Relaxed crystal structures

SrHf2O5 (Immm), relaxed in r2SCAN:
{"group": "Immm", "cell": {"a": 3.43, "b": 5.243, "c": 11.622}, "sites": [["Sr", "2a", 0, 0, 0], ["Hf", "4i", 0, 0, 0.3177], ["O", "2c", 0.5, 0.5, 0], ["O", "8l", 0, 0.252, 0.1709]]}

SrHf2O5 (P21/c), relaxed in r2SCAN:
{"group": "P2_1/c", "cell": {"a": 6.693, "b": 5.899, "c": 9.412, "beta": 89.12}, "sites": [["Sr", "4e", 0.5152, 0.0504, 0.1665], ["Hf", "4e", 0.008, 0.0067, 0.1777], ["Hf", "4e", 0.244, 0.4398, 0.9946], ["O", "4e", 0.9643, 0.1526, 0.3944], ["O", "4e", 0.1959, 0.0614, 0.9966], ["O", "4e", 0.5248, 0.1682, 0.4261], ["O", "4e", 0.2182, 0.3108, 0.2101], ["O", "4e", 0.7939, 0.3349, 0.1821]]}

SrHf2O5 (Cmmm), relaxed in r2SCAN:
{"group": "Cmmm", "cell": {"a": 4.084, "b": 13.236, "c": 4.065}, "sites": [["Sr", "2a", 0, 0, 0], ["Hf", "4j", 0, 0.3447, 0.5], ["O", "2c", 0.5, 0, 0.5], ["O", "4i", 0, 0.3669, 0], ["O", "4j", 0, 0.1792, 0.5]]}

SrHf2O5 (P21), relaxed in r2SCAN:
{"group": "P2_1", "cell": {"a": 5.739, "b": 5.732, "c": 26.771, "beta": 90.06}, "sites": [["Sr", "2a", 0.7761, 0.9985, 0.0772], ["Sr", "2a", 0.2761, 0.5056, 0.0767], ["Sr", "2a", 0.7468, -0.005, 0.2306], ["Sr", "2a", 0.235, 0.5076, 0.2315], ["Hf", "2a", 0.251, 0.0025, 0], ["Hf", "2a", 0.2518, 0.0045, 0.1537], ["Hf", "2a", 0.7536, 0.4985, 0.1537], ["Hf", "2a", 0.2453, -0.0034, 0.3078], ["Hf", "2a", 0.7483, 0.5016, 0.3078], ["Hf", "2a", 0.4997, 0.2467, 0.4034], ["Hf", "2a", -0.0005, 0.7471, 0.404], ["Hf", "2a", 0.7495, -0.003, 0.5], ["O", "2a", 0.0396, 0.7129, 0.0098], ["O", "2a", 0.5403, 0.7927, 0.0099], ["O", "2a", 0.2424, 0.0626, 0.0768], ["O", "2a", 0.7308, 0.4434, 0.0768], ["O", "2a", 0.0446, 0.7078, 0.1445], ["O", "2a", 0.5435, 0.7941, 0.1468], ["O", "2a", 0.9514, 0.2023, 0.159], ["O", "2a", 0.457, 0.2958, 0.1649], ["O", "2a", 0.2331, 0.9597, 0.2304], ["O", "2a", 0.7803, 0.5481, 0.2305], ["O", "2a", -0.0036, 0.7493, 0.3242], ["O", "2a", 0.4996, 0.2455, 0.3207], ["O", "2a", 0.4929, 0.7428, 0.2977], ["O", "2a", 0.9961, 0.247, 0.2932], ["O", "2a", 0.247, 0.0008, 0.3874], ["O", "2a", 0.7512, 0.4939, 0.3872], ["O", "2a", 0.7475, -0.005, 0.4211], ["O", "2a", 0.2516, 0.4989, 0.421], ["O", "2a", 0.5001, 0.2472, 0.4819], ["O", "2a", -0.0002, 0.7469, 0.4827]]}

SrHf2O5 (P1), relaxed in r2SCAN:
{"group": "P1", "cell": {"a": 5.741, "b": 5.73, "c": 33.525, "alpha": 87.55, "beta": 87.55, "gamma": 90.12}, "sites": [["Sr", "1a", 0.474, 0.002, 0], ["Sr", "1a", 0.9738, 0.493, 0], ["Sr", "1a", 0.4945, 0.9617, 0.123], ["Sr", "1a", 0.9947, 0.4691, 0.1229], ["Sr", "1a", 0.556, 0.0233, 0.877], ["Sr", "1a", 0.0562, 0.5305, 0.8771], ["Sr", "1a", 0.4353, 0.9285, 0.2457], ["Sr", "1a", 0.9224, 0.4408, 0.2466], ["Sr", "1a", 0.558, 0.0513, 0.7543], ["Sr", "1a", 0.0456, 0.5642, 0.7534], ["Hf", "1a", 0.985, 0.9811, 0.0614], ["Hf", "1a", 0.4842, 0.4822, 0.0613], ["Hf", "1a", 0.0156, 0.0118, 0.9386], ["Hf", "1a", 0.5149, 0.5129, 0.9387], ["Hf", "1a", 0.9553, 0.953, 0.1843], ["Hf", "1a", 0.4567, 0.4469, 0.1842], ["Hf", "1a", 0.0474, 0.0452, 0.8157], ["Hf", "1a", 0.5488, 0.5391, 0.8157], ["Hf", "1a", 0.9171, 0.9146, 0.3075], ["Hf", "1a", 0.4202, 0.4198, 0.3075], ["Hf", "1a", 0.0709, 0.0684, 0.6925], ["Hf", "1a", 0.5739, 0.5736, 0.6925], ["Hf", "1a", 0.1517, 0.1458, 0.3841], ["Hf", "1a", 0.6517, 0.6459, 0.3845], ["Hf", "1a", 0.3439, 0.3379, 0.6159], ["Hf", "1a", 0.8438, 0.8382, 0.6155], ["Hf", "1a", 0.3823, 0.8768, 0.4612], ["Hf", "1a", 0.8827, 0.3768, 0.4613], ["Hf", "1a", 0.6129, 0.1074, 0.5387], ["Hf", "1a", 0.1132, 0.6074, 0.5388], ["O", "1a", 0.0091, 0.9323, 0], ["O", "1a", 0.5196, 0.5611, 0], ["O", "1a", 0.7709, 0.6908, 0.0704], ["O", "1a", 0.2723, 0.7692, 0.0687], ["O", "1a", 0.698, 0.195, 0.054], ["O", "1a", 0.1988, 0.2721, 0.0525], ["O", "1a", 0.8061, 0.726, 0.9296], ["O", "1a", 0.3066, 0.8035, 0.9313], ["O", "1a", 0.725, 0.222, 0.946], ["O", "1a", 0.225, 0.2984, 0.9475], ["O", "1a", 0.9655, 0.0272, 0.1228], ["O", "1a", 0.4462, 0.4069, 0.1228], ["O", "1a", 0.0269, 0.0887, 0.8772], ["O", "1a", 0.5076, 0.4683, 0.8772], ["O", "1a", 0.7491, 0.6588, 0.1767], ["O", "1a", 0.2478, 0.7435, 0.1789], ["O", "1a", 0.6545, 0.1505, 0.1882], ["O", "1a", 0.1584, 0.2414, 0.1937], ["O", "1a", 0.8375, 0.7471, 0.8233], ["O", "1a", 0.3373, 0.833, 0.821], ["O", "1a", 0.7486, 0.2446, 0.8118], ["O", "1a", 0.2553, 0.3382, 0.8063], ["O", "1a", 0.918, 0.8922, 0.2456], ["O", "1a", 0.4692, 0.4811, 0.2456], ["O", "1a", 0.0409, 0.0151, 0.7544], ["O", "1a", 0.592, 0.604, 0.7543], ["O", "1a", 0.6659, 0.6631, 0.3207], ["O", "1a", 0.168, 0.162, 0.3178], ["O", "1a", 0.1681, 0.6643, 0.2992], ["O", "1a", 0.6705, 0.1676, 0.296], ["O", "1a", 0.8261, 0.8236, 0.6793], ["O", "1a", 0.327, 0.3208, 0.6822], ["O", "1a", 0.3175, 0.8138, 0.7007], ["O", "1a", 0.8185, 0.3157, 0.704], ["O", "1a", 0.9031, 0.9025, 0.3711], ["O", "1a", 0.4061, 0.3967, 0.371], ["O", "1a", 0.3967, 0.8912, 0.3981], ["O", "1a", 0.8995, 0.3937, 0.3981], ["O", "1a", 0.0886, 0.0881, 0.6288], ["O", "1a", 0.5916, 0.5823, 0.629], ["O", "1a", 0.5958, 0.0903, 0.6018], ["O", "1a", 0.0985, 0.5928, 0.6019], ["O", "1a", 0.1358, 0.1301, 0.4469], ["O", "1a", 0.6362, 0.6305, 0.4475], ["O", "1a", 0.1295, 0.6227, 0.4754], ["O", "1a", 0.6284, 0.1238, 0.4754], ["O", "1a", 0.3599, 0.3543, 0.5531], ["O", "1a", 0.8592, 0.8536, 0.5525], ["O", "1a", 0.3659, 0.8616, 0.5246], ["O", "1a", 0.8673, 0.3603, 0.5246]]}

SrHf2O5 (Fddd), relaxed in r2SCAN:
{"group": "Fddd", "origin": 2, "cell": {"a": 7.502, "b": 10.649, "c": 21.912}, "sites": [["Sr", "16g", 0.125, 0.125, 0.0453], ["Hf", "16g", 0.125, 0.125, 0.3693], ["Hf", "16g", 0.125, 0.125, 0.5219], ["O", "16f", 0.125, 0.2959, 0.125], ["O", "32h", 0.0673, 0.0091, 0.4463], ["O", "32h", 0.0677, 0.2537, 0.9487]]}

BaHf2O5 (Fddd), relaxed in r2SCAN:
{"group": "Fddd", "origin": 2, "cell": {"a": 7.649, "b": 10.793, "c": 22.342}, "sites": [["Ba", "16g", 0.125, 0.125, 0.0441], ["Hf", "16g", 0.125, 0.125, 0.3736], ["Hf", "16g", 0.125, 0.125, 0.5249], ["O", "16f", 0.125, 0.3034, 0.125], ["O", "32h", 0.0716, 0.0114, 0.4494], ["O", "32h", 0.0569, 0.2556, 0.9414]]}

BaHf2O5 (C2/m), relaxed in r2SCAN:
{"group": "C2/m", "cell": {"a": 8.247, "b": 8.227, "c": 33.749, "beta": 93.5}, "sites": [["Ba", "4i", 0.1875, 0, 0.7501], ["Ba", "4i", 0.2188, 0, 0.875], ["Ba", "4i", 0.25, 0, 0], ["Ba", "4i", 0.2812, 0, 0.1249], ["Ba", "4i", 0.3125, 0, 0.2498], ["Hf", "4i", 0.1344, 0, 0.5378], ["Hf", "4i", 0.3656, 0, 0.4622], ["Hf", "8j", 0.0156, 0.25, 0.0625], ["Hf", "8j", 0.0468, 0.25, 0.1874], ["Hf", "8j", 0.0781, 0.25, 0.3123], ["Hf", "8j", 0.1533, 0.25, 0.6131], ["O", "4g", 0, 0.25, 0], ["O", "4i", 0.007, 0, 0.0624], ["O", "4i", 0.0512, 0, 0.1864], ["O", "4i", 0.0759, 0, 0.3045], ["O", "4i", 0.1188, 0, 0.4753], ["O", "4i", 0.15, 0, 0.6002], ["O", "4i", 0.35, 0, 0.3999], ["O", "4i", 0.3812, 0, 0.5247], ["O", "4i", 0.4237, 0, 0.6955], ["O", "4i", 0.4581, 0, 0.8136], ["O", "4i", 0.4759, 0, 0.9376], ["O", "8j", 0.0312, 0.25, 0.1249], ["O", "8j", 0.0625, 0.25, 0.2499], ["O", "8j", 0.0937, 0.25, 0.3749], ["O", "8j", 0.1377, 0.25, 0.551], ["O", "8j", 0.1693, 0.2502, 0.6773], ["O", "8j", 0.2029, 0.2454, 0.8116], ["O", "8j", 0.2344, 0.2585, 0.9374]]}
